Relaxed crystal structures

Y2CoMnO6 (P21/c), relaxed in r2SCAN+U:
{"group": "P2_1/n", "cell": {"a": 5.243, "b": 5.577, "c": 7.513, "beta": 89.68}, "sites": [["Y", "4e", 0.9803, 0.0717, 0.249], ["Co", "2c", 0, 0.5, 0], ["Mn", "2b", 0.5, 0, 0], ["O", "4e", 0.1087, 0.4622, 0.2592], ["O", "4e", 0.6801, 0.2905, 0.0584], ["O", "4e", 0.2035, 0.1861, 0.9482]]}

Y2CoRuO6 (P21/c), relaxed in r2SCAN+U:
{"group": "P2_1/n", "cell": {"a": 5.257, "b": 5.765, "c": 7.543, "beta": 89.98}, "sites": [["Y", "4e", 0.9707, 0.0792, 0.2482], ["Co", "2c", 0, 0.5, 0], ["Ru", "2b", 0.5, 0, 0], ["O", "4e", 0.1229, 0.4548, 0.2587], ["O", "4e", 0.6784, 0.3046, 0.0618], ["O", "4e", 0.1862, 0.1897, 0.9421]]}

Sr2CoRuO6 (C2/m), relaxed in r2SCAN+U:
{"group": "I2/m", "cell": {"a": 5.644, "b": 5.606, "c": 7.569, "beta": 89.65}, "sites": [["Sr", "4i", 0.4999, 0, 0.2499], ["Co", "2a", 0, 0, 0], ["Ru", "2c", 0, 0, 0.5], ["O", "4i", 0.9583, 0, 0.2452], ["O", "8j", 0.2576, 0.2563, 0.0217]]}

CoSc2RuO6 (R3), relaxed in r2SCAN+U:
{"group": "R3", "cell": {"a": 5.26, "c": 13.95}, "sites": [["Sc", "3a", 0, 0, 0.355], ["Sc", "3a", 0, 0, 0.639], ["Co", "3a", 0, 0, 0.1423], ["Ru", "3a", 0, 0, 0.8464], ["O", "9b", 0.3201, 0.0212, 0.2523], ["O", "9b", 0.7118, 1.0099, 0.7542]]}

Sr2CoTcO6 (P-1), relaxed in r2SCAN+U:
{"group": "P-1", "cell": {"a": 5.504, "b": 5.52, "c": 5.557, "alpha": 119.09, "beta": 119.25, "gamma": 90.35}, "sites": [["Sr", "2i", 0.2517, 0.7502, 0.5019], ["Co", "1a", 0, 0, 0], ["Tc", "1e", 0.5, 0.5, 0], ["O", "2i", 0.2231, 0.2977, 0.9973], ["O", "2i", 0.252, 0.2726, 0.5195], ["O", "2i", 0.3028, 0.7908, 0.0197]]}

Ba2CoRuO6 (P-3m1), relaxed in r2SCAN+U:
{"group": "P-3m1", "cell": {"a": 5.719, "c": 4.937}, "sites": [["Ba", "2d", "1/3", "2/3", 0.7758], ["Co", "1a", 0, 0, 0], ["Ru", "1b", 0, 0, 0.5], ["O", "6i", 0.1511, 0.3022, 0.2441]]}

Ba2CoMnO6 (P2/c), relaxed in r2SCAN+U:
{"group": "P2/c", "cell": {"a": 5.691, "b": 9.842, "c": 4.831, "beta": 92.02}, "sites": [["Ba", "2e", 0, 0.3315, 0.25], ["Ba", "2f", 0.5, 0.8353, 0.25], ["Co", "2a", 0, 0, 0], ["Mn", "2b", 0.5, 0.5, 0], ["O", "2e", 0, 0.8542, 0.25], ["O", "2f", 0.5, 0.3507, 0.25], ["O", "4g", 0.2192, 0.0729, 0.2704], ["O", "4g", 0.2767, 0.4254, 0.7403]]}
